Relaxed surfaces of Lu6WO12 (R-3)

Miller indices refer to the conventional cell with roughly a = 9.6 Å, c = 9.1 Å. A slab's termination, or an adsorbate's site, needn't be the most stable one. Unless it was free, the lattice is the bulk crystal's, which may come from another functional.

A (0001) slab with OH added as an adsorbate (1 H, 18 Lu, 37 O and 3 W atoms, net moment 1 μB), relaxed in r2SCAN with the first 29 atoms held:
59
Lattice="9.6003 0 0 4.8001 8.3141 0 0 0 23.4127" pbc="T T F"
O 1.629 0.369 6.51
O 8.466 1.226 6.51
O 4.305 6.718 6.51
O 10.771 4.013 6.813
O 7.69 5.293 6.813
O 10.339 7.321 6.813
W 0 0 7.332
Lu 8.755 3.475 7.269
Lu 11.814 5.845 7.269
Lu 8.232 7.309 7.269
Lu 6.299 0.882 7.685
Lu 2.415 2.418 7.685
Lu 5.687 5.014 7.685
O 4.053 1.016 7.923
O 6.694 3.002 7.923
O 3.654 4.296 7.923
O 10.09 1.579 8.541
O 5.923 7.101 8.541
O 12.789 7.949 8.541
O 8.924 4.078 9.4
O 11.207 5.689 9.4
O 8.67 6.861 9.4
O 6.031 1.142 9.833
O 2.774 2.52 9.833
O 5.595 4.652 9.833
Lu 3.974 0.722 10.206
Lu 6.988 3.08 10.206
Lu 3.439 4.512 10.206
W 9.6 5.543 10.456
Lu 10.423 2.086 10.672
Lu 6.196 6.558 10.672
Lu 12.182 7.983 10.672
O 1.993 0.251 11.104
O 8.387 1.6 11.104
O 4.021 6.464 11.104
O 10.606 4.28 11.477
O 8.004 5.303 11.477
O 10.19 7.045 11.477
O 4.263 1.17 12.44
O 6.451 3.108 12.438
O 3.681 4.035 12.439
O 10.459 1.914 12.856
O 6.029 6.614 12.855
O 12.314 8.1 12.855
Lu 2.168 0.259 13.308
Lu 8.294 1.747 13.309
Lu 3.941 6.311 13.309
W 4.801 2.772 13.64
Lu 11.142 3.842 13.584
Lu 7.359 5.061 13.585
Lu 10.304 7.726 13.585
O 8.963 3.721 14.067
O 11.497 5.901 14.068
O 8.342 7.006 14.07
O -0.001 0 14.533
O 5.873 1.505 14.474
O 3.169 2.477 14.475
O 5.362 4.333 14.476
H 14.397 8.313 15.494

A (0001) slab with OH added as an adsorbate (1 H, 18 Lu, 37 O and 3 W atoms, net moment 1 μB), relaxed in r2SCAN with the first 29 atoms held:
59
Lattice="9.6003 0 0 4.8001 8.3141 0 0 0 23.4127" pbc="T T F"
O 1.629 0.369 6.51
O 8.466 1.226 6.51
O 4.305 6.718 6.51
O 10.771 4.013 6.813
O 7.69 5.293 6.813
O 10.339 7.321 6.813
W 0 0 7.332
Lu 8.755 3.475 7.269
Lu 11.814 5.845 7.269
Lu 8.232 7.309 7.269
Lu 6.299 0.882 7.685
Lu 2.415 2.418 7.685
Lu 5.687 5.014 7.685
O 4.053 1.016 7.923
O 6.694 3.002 7.923
O 3.654 4.296 7.923
O 10.09 1.579 8.541
O 5.923 7.101 8.541
O 12.789 7.949 8.541
O 8.924 4.078 9.4
O 11.207 5.689 9.4
O 8.67 6.861 9.4
O 6.031 1.142 9.833
O 2.774 2.52 9.833
O 5.595 4.652 9.833
Lu 3.974 0.722 10.206
Lu 6.988 3.08 10.206
Lu 3.439 4.512 10.206
W 9.6 5.543 10.456
Lu 10.418 2.034 10.688
Lu 6.151 6.567 10.709
Lu 12.201 7.986 10.7
O 2.027 0.249 11.081
O 8.366 1.632 11.077
O 4.009 6.435 11.081
O 10.542 4.199 11.501
O 7.993 5.375 11.512
O 10.26 6.982 11.527
O 4.328 1.141 12.399
O 6.388 3.125 12.365
O 3.686 3.988 12.395
O 12.448 8.088 12.911
O 10.335 1.722 12.995
O 5.962 6.774 12.983
Lu 2.389 0.335 13.231
Lu 8.078 1.87 13.225
Lu 3.927 6.134 13.296
W 4.801 2.799 13.584
Lu 10.956 3.701 13.598
Lu 7.407 5.244 13.649
Lu 10.427 7.71 13.661
O 8.866 3.744 14.079
O 11.409 5.755 14.069
O 8.435 7.07 14.117
O 5.943 1.564 14.41
O 3.163 2.393 14.393
O 5.32 4.354 14.433
O 12.834 6.901 15.327
H 12.722 6.258 16.038

A (0001) slab with OH added as an adsorbate (1 H, 18 Lu, 37 O and 3 W atoms, net moment 1 μB), relaxed in r2SCAN with the first 29 atoms held:
59
Lattice="9.6003 0 0 4.8001 8.3141 0 0 0 23.4127" pbc="T T F"
O 1.629 0.369 6.51
O 8.466 1.226 6.51
O 4.305 6.718 6.51
O 10.771 4.013 6.813
O 7.69 5.293 6.813
O 10.339 7.321 6.813
W 0 0 7.332
Lu 8.755 3.475 7.269
Lu 11.814 5.845 7.269
Lu 8.232 7.309 7.269
Lu 6.299 0.882 7.685
Lu 2.415 2.418 7.685
Lu 5.687 5.014 7.685
O 4.053 1.016 7.923
O 6.694 3.002 7.923
O 3.654 4.296 7.923
O 10.09 1.579 8.541
O 5.923 7.101 8.541
O 12.789 7.949 8.541
O 8.924 4.078 9.4
O 11.207 5.689 9.4
O 8.67 6.861 9.4
O 6.031 1.142 9.833
O 2.774 2.52 9.833
O 5.595 4.652 9.833
Lu 3.974 0.722 10.206
Lu 6.988 3.08 10.206
Lu 3.439 4.512 10.206
W 9.6 5.543 10.456
Lu 10.435 2.036 10.724
Lu 6.152 6.586 10.697
Lu 12.199 7.989 10.702
O 2.034 0.245 11.109
O 8.371 1.611 11.084
O 4.005 6.434 11.088
O 7.945 5.349 11.435
O 10.512 4.219 11.533
O 10.28 7.004 11.498
O 3.709 3.975 12.34
O 4.288 1.193 12.423
O 6.442 3.176 12.377
O 10.358 1.74 13.019
O 12.472 8.063 12.994
O 5.913 6.777 13.06
Lu 8.101 1.845 13.228
Lu 3.88 6.059 13.24
Lu 2.367 0.301 13.298
Lu 7.217 4.998 13.502
W 4.728 2.763 13.598
O 8.51 6.751 13.565
Lu 10.886 3.802 13.674
Lu 10.439 7.654 13.706
O 8.8 3.718 14.142
O 11.491 5.798 14.149
O 5.967 1.62 14.382
O 3.126 2.506 14.435
O 5.234 4.373 14.41
O 8.597 8.176 15.157
H 8.391 7.55 15.858

A (0001) slab (18 Lu, 36 O and 3 W atoms), relaxed in HSE06+D4 with the first 29 atoms held:
57
Lattice="9.6003 0 0 4.8001 8.3141 0 0 0 23.4127" pbc="T T F"
O 1.629 0.369 6.51
O 8.466 1.226 6.51
O 4.305 6.718 6.51
O 10.771 4.013 6.813
O 7.69 5.293 6.813
O 10.339 7.321 6.813
W 0 0 7.332
Lu 8.755 3.475 7.269
Lu 11.814 5.845 7.269
Lu 8.232 7.309 7.269
Lu 6.299 0.882 7.685
Lu 2.415 2.418 7.685
Lu 5.687 5.014 7.685
O 4.053 1.016 7.923
O 6.694 3.002 7.923
O 3.654 4.296 7.923
O 10.09 1.579 8.541
O 5.923 7.101 8.541
O 12.789 7.949 8.541
O 8.924 4.078 9.4
O 11.207 5.689 9.4
O 8.67 6.861 9.4
O 6.031 1.142 9.833
O 2.774 2.52 9.833
O 5.595 4.652 9.833
Lu 3.974 0.722 10.206
Lu 6.988 3.08 10.206
Lu 3.439 4.512 10.206
W 9.6 5.543 10.456
Lu 10.426 2.049 10.698
Lu 6.162 6.574 10.698
Lu 12.213 8.004 10.698
O 2.028 0.252 11.076
O 8.368 1.63 11.076
O 4.005 6.432 11.076
O 10.525 4.233 11.5
O 8.004 5.397 11.5
O 10.272 6.998 11.5
O 4.313 1.196 12.368
O 6.407 3.137 12.368
O 3.68 3.98 12.368
O 10.352 1.762 12.98
O 5.95 6.782 12.98
O 12.499 8.084 12.98
Lu 2.385 0.353 13.219
Lu 8.102 1.889 13.219
Lu 3.913 6.072 13.219
W 4.8 2.771 13.566
Lu 10.97 3.778 13.635
Lu 7.387 5.239 13.635
Lu 10.444 7.611 13.635
O 8.86 3.76 14.089
O 11.514 5.793 14.089
O 8.427 7.075 14.089
O 5.926 1.554 14.386
O 3.183 2.405 14.386
O 5.291 4.355 14.386

A (0001) slab with OH added as an adsorbate (1 H, 18 Lu, 37 O and 3 W atoms, net moment 1 μB), relaxed in HSE06+D4 with the first 29 atoms held:
59
Lattice="9.6003 0 0 4.8001 8.3141 0 0 0 23.4127" pbc="T T F"
O 1.629 0.369 6.51
O 8.466 1.226 6.51
O 4.305 6.718 6.51
O 10.771 4.013 6.813
O 7.69 5.293 6.813
O 10.339 7.321 6.813
W 0 0 7.332
Lu 8.755 3.475 7.269
Lu 11.814 5.845 7.269
Lu 8.232 7.309 7.269
Lu 6.299 0.882 7.685
Lu 2.415 2.418 7.685
Lu 5.687 5.014 7.685
O 4.053 1.016 7.923
O 6.694 3.002 7.923
O 3.654 4.296 7.923
O 10.09 1.579 8.541
O 5.923 7.101 8.541
O 12.789 7.949 8.541
O 8.924 4.078 9.4
O 11.207 5.689 9.4
O 8.67 6.861 9.4
O 6.031 1.142 9.833
O 2.774 2.52 9.833
O 5.595 4.652 9.833
Lu 3.974 0.722 10.206
Lu 6.988 3.08 10.206
Lu 3.439 4.512 10.206
W 9.6 5.543 10.456
Lu 10.417 2.036 10.68
Lu 6.154 6.568 10.7
Lu 12.202 7.988 10.691
O 2.027 0.25 11.076
O 8.365 1.634 11.072
O 4.01 6.436 11.076
O 10.535 4.209 11.491
O 8.004 5.378 11.503
O 10.256 6.974 11.513
O 4.328 1.143 12.396
O 6.379 3.121 12.357
O 3.688 3.986 12.389
O 12.443 8.092 12.903
O 10.337 1.729 12.983
O 5.966 6.769 12.973
Lu 2.385 0.336 13.22
Lu 8.082 1.872 13.215
Lu 3.927 6.138 13.278
W 4.802 2.801 13.569
Lu 10.959 3.702 13.593
Lu 7.413 5.247 13.643
Lu 10.419 7.72 13.647
O 8.865 3.742 14.07
O 11.411 5.768 14.051
O 8.432 7.076 14.109
O 5.933 1.575 14.396
O 3.173 2.401 14.376
O 5.319 4.343 14.417
O 12.786 6.86 15.322
H 12.668 6.214 16.025
